Relaxed structures from a DFT study of interstitial C at the metastable form of the coincidence interface of Al-terminated θ-CuAl2(001) with N-terminated WC-type TaN(0001)

They can include metastable forms and reference structures, such as a clean host or a free molecule. Learned potentials proposed many of the starting structures, and made any amorphous part.

A periodic cell (Al70CCu35N60Ta45), relaxed in r2SCAN with the first 48 atoms held:
211
Lattice="6.0007 6.0007 0 -12.0015 6.0007 0 1.5466 -1.2578 23.6513" pbc="T T T"
Al -7.892 7.924 0.047
Al -6.105 5.568 0.12
Cu -2.652 1.959 0.206
Cu -4.352 3.866 0.343
Cu -5.018 10.538 0.312
Cu 1.978 3.51 0.372
Ta -8.828 6.54 19.531
Ta 0.406 1.334 19.592
Ta -2.414 2.139 19.618
Ta -5.202 2.934 19.637
Ta 2.379 3.336 19.554
Ta -8.042 3.743 19.617
Ta -0.398 4.147 19.63
Ta 4.409 5.306 19.619
Ta -6.038 5.78 19.596
Ta 1.585 6.112 19.632
Ta -4.007 7.711 19.58
Ta -6.847 8.548 19.637
Ta -4.772 10.523 19.595
Ta -3.206 4.921 19.688
Ta -1.187 6.921 19.667
N 3.502 2.132 20.94
N -4.922 4.561 20.943
N -5.625 7.399 20.919
N 1.612 0.13 20.959
N -1.195 0.928 21.035
N -3.982 1.686 20.997
N 0.813 2.938 20.982
N -1.954 3.702 20.976
N 5.672 4.163 21.024
N 2.797 4.888 21.023
N -7.68 5.395 20.961
N 0.007 5.747 20.972
N -2.795 6.582 20.977
N -3.623 9.255 21.001
N -0.79 8.56 21.191
Al 0.096 -0.261 22.008
Al -0.747 2.615 22.022
Al -6.528 4.344 21.976
Al 3.145 6.457 22.017
Al -2.45 8.074 22.05
Al -5.279 8.895 21.996
Al 3.174 0.556 22.096
Al 2.391 3.307 22.133
Cu -4.434 6.116 22.146
Al 0.831 8.003 22.429
Cu -2.296 4.646 22.769
Al 0.194 5.395 22.819
Cu -0.275 2.611 0.247
Cu 0.593 7.7 0.615
Cu 4.33 4.424 0.681
Cu -1.985 4.716 0.656
Cu -8.526 5.215 0.706
Cu -5.395 8.009 0.723
Al -10.379 6.847 1.011
Al 2.311 5.943 1.425
Al -3.278 8.987 1.635
Al -3.916 6.071 1.697
Al -1.074 0.739 1.794
Al 0.142 4.373 2.062
Al -1.309 7.036 2.053
Al -3.076 2.791 2.319
Al -5.946 3.86 2.25
Al -7.159 6.779 2.299
Al -8.876 8.81 2.394
Al -5.979 9.939 2.412
Cu 0.81 2.025 2.984
Cu -8.11 4.669 3.123
Cu -2.122 4.918 3.116
Cu 3.918 4.921 3.243
Cu 0.855 7.677 3.157
Cu -5.068 7.756 3.152
Al -9.228 6.776 4.225
Al -1.161 2.856 4.339
Al 5.949 5.857 4.378
Al -3.084 6.875 4.389
Al 2.908 6.871 4.429
Al -4.144 9.854 4.382
Al -4.223 3.872 4.459
Al 1.813 3.999 4.497
Al -6.081 5.719 4.484
Al -0.13 5.807 4.526
Al -7.257 8.724 4.511
Al -1.183 8.746 4.491
Cu 0.879 1.886 5.495
Cu -8.207 4.869 5.529
Cu -2.167 4.856 5.53
Cu -5.111 7.823 5.516
Cu 0.849 7.824 5.681
Cu 3.898 4.911 5.785
Al -1.157 1.095 6.571
Al -6.049 9.855 6.594
Al 2.909 2.754 6.693
Al -3.127 2.92 6.692
Al -4.209 5.782 6.699
Al -0.177 3.753 6.832
Al -6.204 3.902 6.779
Al 1.722 5.701 6.774
Al -10.235 5.971 6.757
Al -1.223 6.832 6.823
Al -7.18 6.914 6.754
Al -3.085 8.829 6.791
Cu -8.264 4.899 7.949
Cu -5.102 7.923 7.932
Cu -2.164 4.801 8.023
Al 0.975 7.895 8.266
Al 3.887 5.551 8.425
Cu -4.413 4.182 8.768
Al 0.255 1.519 8.947
Cu -2.299 2.135 8.938
Al -5.18 10.638 8.928
Al -8.911 6.935 9.032
Al 2.116 3.479 9.081
Al -6.197 5.901 9.081
Al -3.339 6.647 9.089
Cu -6.864 3.272 9.192
Cu -0.32 4.002 9.339
Cu 1.653 5.921 9.341
Cu -0.875 6.61 9.327
Cu -6.98 8.68 9.25
Cu -3.375 9.123 9.359
C 4.994 4.76 9.8
Al -0.899 2.582 11.249
Al -9.197 4.913 11.172
Al 3.098 6.641 11.222
Al -2.266 8.027 11.214
Al -5.143 8.916 11.242
Al 1.957 1.726 11.261
Al 4.009 3.748 11.254
Al -6.342 4.145 11.328
Al 1.176 4.529 11.317
Al -1.572 5.241 11.262
Al 5.946 5.744 11.266
Al -7.225 6.957 11.257
Al 0.454 7.287 11.278
Al -4.415 6.054 11.353
N -1.231 0.919 12.283
N 2.825 4.912 12.327
N -7.629 5.319 12.31
N -10.417 6.107 12.317
N -5.59 7.342 12.317
N -8.406 8.128 12.333
N 0.8 2.905 12.356
N -1.948 3.74 12.406
N -4.861 4.574 12.417
N 0.007 5.709 12.402
N -2.777 6.506 12.355
N 1.969 7.668 12.399
N -0.778 8.503 12.352
N -3.581 9.316 12.381
N -6.366 10.092 12.371
Ta 0.386 1.321 13.802
Ta -2.425 2.138 13.773
Ta -5.185 2.924 13.788
Ta 2.403 3.317 13.811
Ta -0.398 4.116 13.836
Ta -3.202 4.903 13.79
Ta 4.397 5.324 13.8
Ta -6.014 5.733 13.819
Ta 1.604 6.114 13.831
Ta -8.812 6.519 13.795
Ta -1.195 6.914 13.836
Ta -3.99 7.723 13.815
Ta -6.796 8.524 13.811
Ta -2.003 9.718 13.81
Ta -4.797 10.519 13.807
N 1.589 0.124 15.234
N -1.215 0.928 15.237
N -4.007 1.729 15.248
N 3.595 2.125 15.235
N 0.794 2.918 15.246
N -2.011 3.725 15.249
N 5.597 4.126 15.241
N -4.807 4.528 15.245
N 2.803 4.925 15.248
N -7.613 5.322 15.243
N -5.603 7.332 15.25
N -3.602 9.324 15.248
N -0.008 5.729 15.274
N -2.804 6.518 15.258
N -0.799 8.527 15.255
Ta 0.388 1.324 16.694
Ta -2.407 2.127 16.708
Ta -5.205 2.927 16.718
Ta 2.395 3.328 16.692
Ta -7.999 3.72 16.709
Ta -0.409 4.127 16.721
Ta -3.205 4.924 16.726
Ta 4.398 5.328 16.705
Ta -6.004 5.726 16.706
Ta 1.597 6.13 16.721
Ta -8.807 6.523 16.681
Ta -1.202 6.926 16.732
Ta -4 7.718 16.706
Ta -6.804 8.528 16.703
Ta -4.804 10.523 16.699
N 1.58 0.131 18.109
N -1.211 0.928 18.131
N 3.588 2.137 18.106
N 0.787 2.926 18.119
N 5.594 4.131 18.136
N 2.801 4.935 18.131
N -7.614 5.331 18.12
N -5.623 7.344 18.122
N -3.604 9.327 18.126
N -4.011 1.736 18.153
N -2.016 3.733 18.159
N -4.811 4.533 18.159
N -0.009 5.737 18.157
N -2.799 6.514 18.161
N -0.805 8.535 18.157

A periodic cell (Al70CCu35N60Ta45), relaxed in r2SCAN with the first 48 atoms held:
211
Lattice="6.0007 6.0007 0 -12.0015 6.0007 0 1.5466 -1.2578 23.6513" pbc="T T T"
Al -7.892 7.924 0.047
Al -6.105 5.568 0.12
Cu -2.652 1.959 0.206
Cu -4.352 3.866 0.343
Cu -5.018 10.538 0.312
Cu 1.978 3.51 0.372
Ta -8.828 6.54 19.531
Ta 0.406 1.334 19.592
Ta -2.414 2.139 19.618
Ta -5.202 2.934 19.637
Ta 2.379 3.336 19.554
Ta -8.042 3.743 19.617
Ta -0.398 4.147 19.63
Ta 4.409 5.306 19.619
Ta -6.038 5.78 19.596
Ta 1.585 6.112 19.632
Ta -4.007 7.711 19.58
Ta -6.847 8.548 19.637
Ta -4.772 10.523 19.595
Ta -3.206 4.921 19.688
Ta -1.187 6.921 19.667
N 3.502 2.132 20.94
N -4.922 4.561 20.943
N -5.625 7.399 20.919
N 1.612 0.13 20.959
N -1.195 0.928 21.035
N -3.982 1.686 20.997
N 0.813 2.938 20.982
N -1.954 3.702 20.976
N 5.672 4.163 21.024
N 2.797 4.888 21.023
N -7.68 5.395 20.961
N 0.007 5.747 20.972
N -2.795 6.582 20.977
N -3.623 9.255 21.001
N -0.79 8.56 21.191
Al 0.096 -0.261 22.008
Al -0.747 2.615 22.022
Al -6.528 4.344 21.976
Al 3.145 6.457 22.017
Al -2.45 8.074 22.05
Al -5.279 8.895 21.996
Al 3.174 0.556 22.096
Al 2.391 3.307 22.133
Cu -4.434 6.116 22.146
Al 0.831 8.003 22.429
Cu -2.296 4.646 22.769
Al 0.194 5.395 22.819
Cu -0.269 2.599 0.224
Cu 0.61 7.69 0.611
Cu 4.366 4.383 0.698
Cu -1.956 4.69 0.657
Cu -8.516 5.178 0.704
Cu -5.357 7.978 0.731
Al -10.354 6.834 0.997
Al 2.33 5.917 1.385
Al -3.896 6.032 1.722
Al -3.246 8.942 1.665
Al -1.04 0.709 1.761
Al -1.273 6.964 2.044
Al 0.183 4.284 2.104
Al -3.054 2.757 2.321
Al -5.88 3.815 2.262
Al -7.114 6.751 2.304
Al -8.847 8.751 2.396
Al -5.927 9.872 2.422
Cu 0.855 1.944 3.005
Cu -8.047 4.621 3.106
Cu -2.063 4.858 3.113
Cu 0.888 7.589 3.148
Cu 3.962 4.87 3.177
Cu -5.037 7.709 3.222
Al -9.184 6.719 4.214
Al -1.114 2.74 4.347
Al 5.984 5.783 4.376
Al -3.032 6.807 4.397
Al 2.957 6.782 4.402
Al -4.09 9.807 4.395
Al -4.173 3.788 4.473
Al 1.847 3.883 4.513
Al -5.996 5.683 4.489
Al -0.045 5.711 4.541
Al -7.162 8.639 4.54
Al -1.122 8.675 4.474
Cu 0.905 1.756 5.538
Cu -8.104 4.818 5.496
Cu -2.084 4.758 5.501
Cu 3.96 4.771 5.625
Cu 0.914 7.71 5.667
Cu -5.03 7.792 5.653
Al -2.998 2.747 6.623
Al -1.12 0.831 6.691
Al 2.97 2.653 6.682
Al -4.116 5.661 6.66
Al -10.138 5.825 6.691
Al -3.015 8.812 6.72
Al -0.014 3.654 6.812
Al -6.097 3.81 6.754
Al -1.17 6.759 6.828
Al -7.062 6.855 6.807
Al -6.13 9.801 6.811
Al 2.02 5.616 6.858
Cu -2.013 4.601 7.926
Cu -8.121 4.863 7.899
Cu -4.98 7.869 8.129
Al 1.095 7.791 8.215
Cu -4.274 4.087 8.737
Cu -2.239 2.008 8.915
Al 0.335 1.433 8.991
Al 4.269 5.394 8.981
Al -3.087 6.372 9.006
Al -8.856 6.883 9.017
Al -4.946 10.696 8.97
Al 2.256 3.469 9.079
Al -6.1 5.746 9.098
Cu -7.097 8.851 9.114
Cu -6.64 3.17 9.191
Cu -3.052 9.169 9.228
Cu -0.221 3.912 9.331
Cu 1.813 5.88 9.347
Cu -0.721 6.495 9.311
C -4.112 7.654 10.01
Al -9.243 4.934 11.221
Al 5.941 5.758 11.239
Al -7.239 6.955 11.24
Al -2.355 8.04 11.223
Al -5.198 8.875 11.169
Al 1.951 1.741 11.273
Al -0.893 2.584 11.27
Al 3.999 3.732 11.256
Al -6.348 4.162 11.332
Al 1.167 4.542 11.315
Al -1.574 5.243 11.275
Al -4.476 6.149 11.328
Al 3.135 6.594 11.273
Al 0.461 7.331 11.264
N 1.57 0.127 12.329
N -1.228 0.943 12.323
N 3.576 2.13 12.341
N 5.591 4.137 12.33
N -7.649 5.327 12.31
N -2.802 6.508 12.338
N -0.807 8.515 12.338
N -3.623 9.335 12.341
N 0.792 2.919 12.367
N -1.956 3.748 12.405
N -4.874 4.613 12.412
N 2.803 4.911 12.359
N -0.001 5.725 12.395
N -5.662 7.355 12.382
N 1.969 7.674 12.393
Ta 0.373 1.334 13.812
Ta -2.438 2.154 13.779
Ta -5.202 2.939 13.779
Ta 2.387 3.329 13.821
Ta -0.41 4.13 13.839
Ta -3.221 4.919 13.782
Ta 4.38 5.34 13.812
Ta -6.037 5.746 13.825
Ta 1.587 6.128 13.833
Ta -8.829 6.53 13.803
Ta -1.214 6.928 13.823
Ta -4.02 7.738 13.806
Ta -6.821 8.541 13.81
Ta -2.024 9.727 13.8
Ta -4.822 10.533 13.797
N 1.575 0.131 15.237
N -1.227 0.941 15.246
N -4.021 1.741 15.248
N 3.582 2.135 15.241
N 5.582 4.139 15.244
N -4.821 4.537 15.243
N -7.63 5.327 15.245
N -0.813 8.536 15.247
N -3.619 9.335 15.238
N 0.781 2.93 15.255
N -2.025 3.738 15.251
N 2.788 4.937 15.256
N -0.022 5.743 15.273
N -2.819 6.529 15.251
N -5.621 7.343 15.25
Ta 0.38 1.332 16.698
Ta -2.417 2.135 16.71
Ta -5.215 2.934 16.715
Ta 2.386 3.335 16.697
Ta -8.009 3.725 16.704
Ta -0.418 4.135 16.722
Ta -3.215 4.931 16.722
Ta 4.389 5.336 16.709
Ta -6.013 5.731 16.706
Ta 1.587 6.138 16.721
Ta -8.816 6.529 16.683
Ta -1.212 6.933 16.727
Ta -4.01 7.725 16.702
Ta -6.813 8.535 16.704
Ta -4.814 10.529 16.697
N 1.576 0.134 18.111
N -1.216 0.933 18.133
N 3.584 2.14 18.108
N 0.781 2.931 18.122
N 5.589 4.135 18.138
N 2.796 4.94 18.134
N -7.619 5.332 18.12
N -5.628 7.348 18.122
N -3.609 9.33 18.125
N -4.017 1.741 18.154
N -2.022 3.738 18.16
N -4.816 4.536 18.159
N -0.015 5.741 18.157
N -2.804 6.518 18.159
N -0.811 8.539 18.156

A slab (Al70CCu35N60Ta45), relaxed in r2SCAN with the first 48 atoms held:
211
Lattice="6.0007 6.0007 0 -12.0015 6.0007 0 0 0 35.68" pbc="T T F"
Ta 0.406 1.334 13.439
Ta 2.379 3.336 13.401
Ta -6.038 5.78 13.444
Ta -8.828 6.54 13.379
Ta -4.007 7.711 13.428
Ta -4.772 10.523 13.443
Ta -2.414 2.139 13.466
Ta -5.202 2.934 13.484
Ta -0.398 4.147 13.478
Ta -3.206 4.921 13.535
Ta 4.409 5.306 13.467
Ta 1.585 6.112 13.48
Ta -1.187 6.921 13.515
Ta -6.847 8.548 13.485
Ta -2.041 9.744 13.464
N 0.813 2.938 14.83
N -1.954 3.702 14.824
N -4.922 4.561 14.791
N -7.68 5.395 14.809
N 0.007 5.747 14.82
N -10.389 6.131 14.807
N -2.795 6.582 14.825
N -5.625 7.399 14.766
N 2.019 7.687 14.844
N -8.499 8.133 14.788
N -3.623 9.255 14.849
N -1.195 0.928 14.883
N 2.797 4.888 14.87
N -6.329 10.164 14.871
N -0.79 8.56 15.039
Al -6.528 4.344 15.823
Al -5.279 8.895 15.844
Al -0.747 2.615 15.869
Al 3.145 6.457 15.865
Al -8.827 6.557 15.943
Al -2.45 8.074 15.897
Al -5.905 11.74 15.856
Al 2.391 3.307 15.981
Cu -4.434 6.116 15.994
Al 0.831 8.003 16.276
Cu -2.296 4.646 16.617
Al 0.194 5.395 16.667
Al -6.345 6.666 17.546
Al -4.558 4.31 17.619
Cu -1.106 0.701 17.705
Cu -2.805 2.608 17.842
Cu -3.472 9.281 17.811
Cu -8.476 8.254 17.87
N -1.286 1.008 6.515
N 0.716 3.008 6.51
N -2.081 3.806 6.535
N -4.876 4.602 6.535
N 2.718 5.011 6.513
N -7.678 5.402 6.508
N -0.08 5.806 6.534
N -10.485 6.207 6.499
N -2.877 6.602 6.536
N -5.68 7.405 6.512
N 1.92 7.806 6.534
N -8.483 8.209 6.498
N -0.877 8.601 6.533
N -3.679 9.405 6.512
N -6.485 10.209 6.506
Ta 0.368 1.355 7.565
Ta -2.43 2.154 7.592
Ta -5.227 2.952 7.6
Ta 2.369 3.357 7.561
Ta -0.429 4.154 7.589
Ta -3.226 4.951 7.605
Ta 4.369 5.357 7.573
Ta -6.029 5.753 7.578
Ta 1.571 6.155 7.591
Ta -8.831 6.555 7.553
Ta -1.226 6.951 7.603
Ta -4.029 7.754 7.578
Ta -6.83 8.556 7.566
Ta -2.028 9.753 7.578
Ta -4.831 10.555 7.564
N -1.212 0.933 9.141
N 0.786 2.935 9.135
N 2.791 4.938 9.14
N -7.603 5.324 9.136
N -10.412 6.129 9.124
N -5.606 7.33 9.14
N -8.407 8.135 9.124
N -3.603 9.326 9.14
N -6.409 10.132 9.134
N -2.01 3.733 9.162
N -4.803 4.528 9.164
N -0.008 5.734 9.161
N -2.801 6.525 9.165
N 1.991 7.733 9.161
N -0.803 8.526 9.162
Ta 0.388 1.331 10.541
Ta 2.391 3.334 10.535
Ta -8.81 6.53 10.525
Ta -6.809 8.534 10.547
Ta -4.809 10.529 10.542
Ta -2.409 2.132 10.571
Ta -5.208 2.931 10.581
Ta -0.41 4.133 10.568
Ta -3.208 4.929 10.588
Ta 4.394 5.333 10.554
Ta -6.007 5.731 10.555
Ta 1.593 6.134 10.57
Ta -1.205 6.93 10.585
Ta -4.005 7.725 10.554
Ta -2.004 9.727 10.557
N -1.21 0.93 11.994
N 0.785 2.931 11.978
N -2.016 3.737 12.025
N -4.814 4.537 12.026
N 2.799 4.939 11.992
N -7.616 5.333 11.98
N -0.01 5.74 12.019
N -10.423 6.135 11.968
N -2.799 6.519 12.025
N -5.626 7.349 11.982
N 1.987 7.739 12.019
N -8.415 8.142 11.964
N -0.809 8.538 12.023
N -3.607 9.33 11.986
N -6.409 10.135 11.997
Cu 1.278 1.334 17.717
Cu 2.109 6.453 18.105
Cu -0.444 3.448 18.17
Cu -6.969 3.897 18.226
Cu -3.811 6.725 18.233
Cu -6.115 9.146 18.184
Al -8.826 5.569 18.496
Al 3.828 4.661 18.89
Al -2.398 4.786 19.24
Al -1.738 7.705 19.267
Al -5.549 11.493 19.315
Al 0.227 5.701 19.529
Al 1.667 3.028 19.577
Al -4.453 2.592 19.743
Al -1.599 1.542 19.8
Al -5.591 5.458 19.819
Al -7.316 7.461 19.893
Al -4.423 8.603 19.908
Cu -9.613 6.687 20.513
Cu -0.609 3.618 20.646
Cu 2.354 6.411 20.646
Cu -6.572 3.401 20.715
Cu -3.543 6.451 20.733
Cu -6.529 9.594 20.677
Al 0.365 1.494 21.745
Al -7.643 5.485 21.832
Al 4.451 5.556 21.764
Al -4.471 10.538 21.826
Al -1.542 5.584 21.933
Al -8.656 8.613 21.918
Al -2.618 8.56 21.949
Al -2.7 2.553 22.005
Al 1.367 4.537 21.956
Al -5.672 7.404 22.049
Al 0.366 7.452 22.012
Al -4.556 4.418 22.053
Cu -0.627 3.545 23.099
Cu -9.574 6.519 23.108
Cu -3.602 6.514 23.149
Cu -6.624 3.543 23.164
Cu 2.377 6.502 23.211
Cu -6.565 9.502 23.163
Al -5.706 11.649 23.898
Al 1.398 2.565 23.99
Al 3.336 4.424 23.978
Al -1.553 1.563 24.207
Al -2.675 4.443 24.189
Al -1.54 7.448 24.199
Al -8.664 4.488 24.275
Al -4.558 8.528 24.307
Al -4.657 2.519 24.368
Al 0.355 5.435 24.439
Al -5.647 5.586 24.382
Al -7.588 7.507 24.365
Cu -6.679 3.516 25.648
Cu -3.53 6.538 25.638
Cu -0.324 3.222 25.77
Al 2.64 6.369 25.839
Al -9.87 6.644 25.798
Al -6.66 9.781 25.77
Cu -0.365 0.317 26.056
Cu -2.876 2.842 26.073
Al 2.374 3.485 26.228
Cu -5.729 7.537 26.44
Al -7.543 5.654 26.588
Cu -1.369 7.351 26.633
Al -3.26 9.106 26.645
Al -1.882 4.966 26.748
Al -4.774 4.712 26.854
Cu 0.613 5.366 26.915
Cu 1.002 8.038 27.043
Cu 3.989 5.041 27.57
Cu 0.919 1.92 27.669
Al -1.498 1.486 27.821
Al -5.22 11.2 27.918
Al -0.716 9.325 28.242
Al -3.346 6.643 28.278
Al -7.109 8.924 28.357
Al -3.255 3.286 28.611
Al -9.008 7.056 28.555
Al -0.485 3.756 28.699
Al 2.185 6.514 28.67
Al -6.222 6.358 28.816
Al -0.594 6.593 28.837
Al 2.212 3.777 28.866
Al -4.639 8.738 29.092
Al -8.758 4.562 29.163
C 0.795 5.191 29.211

A slab (Al70Cu35N60Ta45), relaxed in r2SCAN with the first 48 atoms held:
210
Lattice="6.0007 6.0007 0 -12.0015 6.0007 0 0 0 35.68" pbc="T T F"
Ta 0.406 1.334 13.439
Ta 2.379 3.336 13.401
Ta -6.038 5.78 13.444
Ta -8.828 6.54 13.379
Ta -4.007 7.711 13.428
Ta -4.772 10.523 13.443
Ta -2.414 2.139 13.466
Ta -5.202 2.934 13.484
Ta -0.398 4.147 13.478
Ta -3.206 4.921 13.535
Ta 4.409 5.306 13.467
Ta 1.585 6.112 13.48
Ta -1.187 6.921 13.515
Ta -6.847 8.548 13.485
Ta -2.041 9.744 13.464
N 0.813 2.938 14.83
N -1.954 3.702 14.824
N -4.922 4.561 14.791
N -7.68 5.395 14.809
N 0.007 5.747 14.82
N -10.389 6.131 14.807
N -2.795 6.582 14.825
N -5.625 7.399 14.766
N 2.019 7.687 14.844
N -8.499 8.133 14.788
N -3.623 9.255 14.849
N -1.195 0.928 14.883
N 2.797 4.888 14.87
N -6.329 10.164 14.871
N -0.79 8.56 15.039
Al -6.528 4.344 15.823
Al -5.279 8.895 15.844
Al -0.747 2.615 15.869
Al 3.145 6.457 15.865
Al -8.827 6.557 15.943
Al -2.45 8.074 15.897
Al -5.905 11.74 15.856
Al 2.391 3.307 15.981
Cu -4.434 6.116 15.994
Al 0.831 8.003 16.276
Cu -2.296 4.646 16.617
Al 0.194 5.395 16.667
Al -6.345 6.666 17.546
Al -4.558 4.31 17.619
Cu -1.106 0.701 17.705
Cu -2.805 2.608 17.842
Cu -3.472 9.281 17.811
Cu -8.476 8.254 17.87
N -1.286 1.008 6.515
N 0.716 3.008 6.51
N -2.081 3.806 6.535
N -4.876 4.602 6.535
N 2.718 5.011 6.513
N -7.678 5.402 6.508
N -0.08 5.806 6.534
N -10.485 6.207 6.499
N -2.877 6.602 6.536
N -5.68 7.405 6.512
N 1.92 7.806 6.534
N -8.483 8.209 6.498
N -0.877 8.601 6.533
N -3.679 9.405 6.512
N -6.485 10.209 6.506
Ta 0.368 1.355 7.565
Ta -2.43 2.154 7.592
Ta -5.227 2.951 7.6
Ta 2.369 3.357 7.561
Ta -0.429 4.154 7.59
Ta -3.226 4.951 7.605
Ta 4.369 5.357 7.573
Ta -6.029 5.753 7.578
Ta 1.571 6.155 7.591
Ta -8.831 6.555 7.553
Ta -1.227 6.951 7.603
Ta -4.029 7.754 7.579
Ta -6.83 8.556 7.566
Ta -2.028 9.753 7.578
Ta -4.832 10.555 7.564
N -1.213 0.933 9.141
N 0.786 2.936 9.135
N 2.791 4.938 9.14
N -7.603 5.324 9.136
N -10.412 6.129 9.124
N -5.606 7.33 9.14
N -8.407 8.135 9.124
N -3.603 9.326 9.14
N -6.409 10.132 9.134
N -2.01 3.734 9.162
N -4.803 4.528 9.164
N -0.008 5.734 9.162
N -2.801 6.525 9.165
N 1.991 7.733 9.161
N -0.803 8.526 9.162
Ta 0.387 1.331 10.541
Ta 2.391 3.334 10.535
Ta -8.81 6.53 10.524
Ta -6.809 8.534 10.546
Ta -4.809 10.529 10.542
Ta -2.409 2.132 10.571
Ta -5.208 2.931 10.581
Ta -0.411 4.133 10.568
Ta -3.208 4.929 10.588
Ta 4.394 5.333 10.554
Ta -6.007 5.731 10.555
Ta 1.593 6.134 10.57
Ta -1.205 6.93 10.585
Ta -4.006 7.725 10.554
Ta -2.004 9.727 10.557
N -1.21 0.93 11.993
N 0.785 2.931 11.978
N -2.016 3.737 12.025
N -4.814 4.538 12.026
N 2.8 4.939 11.992
N -7.616 5.333 11.98
N -0.01 5.74 12.019
N -10.423 6.135 11.968
N -2.799 6.519 12.025
N -5.626 7.349 11.982
N 1.987 7.739 12.018
N -8.414 8.142 11.964
N -0.809 8.538 12.023
N -3.607 9.33 11.986
N -6.409 10.135 11.997
Cu 1.276 1.325 17.704
Cu 2.117 6.451 18.102
Cu -0.44 3.446 18.166
Cu -6.971 3.905 18.232
Cu -3.82 6.728 18.241
Cu -6.105 9.143 18.193
Al -8.831 5.575 18.498
Al 3.833 4.658 18.889
Al -2.387 4.793 19.228
Al -1.738 7.703 19.253
Al -5.552 11.504 19.342
Al 0.234 5.705 19.53
Al 1.675 2.997 19.572
Al -4.445 2.594 19.748
Al -1.588 1.542 19.799
Al -5.59 5.45 19.827
Al -7.316 7.465 19.895
Al -4.414 8.61 19.92
Cu -9.602 6.673 20.54
Cu -0.595 3.619 20.63
Cu 2.369 6.402 20.627
Cu -6.57 3.387 20.719
Cu -3.538 6.443 20.742
Cu -6.53 9.595 20.694
Al 0.377 1.496 21.755
Al -7.63 5.485 21.842
Al 4.453 5.553 21.782
Al 1.418 4.503 21.934
Al -1.539 5.575 21.934
Al -8.637 8.606 21.946
Al -4.465 10.533 21.854
Al -2.691 2.573 21.988
Al -5.665 7.408 22.047
Al 0.367 7.433 22.005
Al -2.612 8.537 21.957
Al -4.547 4.419 22.062
Cu -0.621 3.532 23.063
Cu -9.573 6.53 23.139
Cu -6.634 3.517 23.163
Cu -3.579 6.502 23.163
Cu 2.421 6.5 23.165
Cu -6.563 9.526 23.19
Al -5.726 11.701 23.917
Al 1.372 2.575 24.057
Al 3.332 4.413 24.065
Al -1.579 1.61 24.206
Al -4.62 2.562 24.305
Al -8.68 4.484 24.26
Al -2.589 4.494 24.286
Al 0.391 5.447 24.259
Al -5.679 5.589 24.337
Al -1.538 7.43 24.294
Al -4.548 8.529 24.272
Al -7.581 7.52 24.365
Cu -6.754 3.488 25.626
Cu -3.587 6.554 25.628
Cu -0.455 3.324 25.77
Al 2.622 6.413 25.818
Al -9.868 6.644 25.782
Al -6.541 9.827 25.76
Cu -0.4 0.453 26.09
Cu -2.949 2.877 26.103
Al 2.073 3.748 26.353
Cu -5.829 7.483 26.377
Al -7.577 5.584 26.579
Al -4.809 4.689 26.748
Cu 0.324 5.59 26.667
Al -3.37 9.157 26.651
Cu -1.536 7.392 26.785
Cu 0.901 7.971 26.859
Al -2.031 4.907 27.105
Cu 4.047 5.058 27.484
Cu 0.954 1.891 27.712
Al -1.558 1.698 27.909
Al -5.136 11.252 27.907
Al -3.571 6.748 28.205
Al -6.587 3.321 28.27
Al -6.866 8.951 28.307
Al 2.074 6.261 28.545
Al -8.892 7.03 28.462
Al -3.651 3.164 28.677
Al 0.025 3.971 28.672
Al -6.203 6.276 28.808
Al -0.608 6.565 28.933
Al 2.636 3.575 28.985
Al -8.506 4.662 29.305
Al -4.46 8.941 29.273
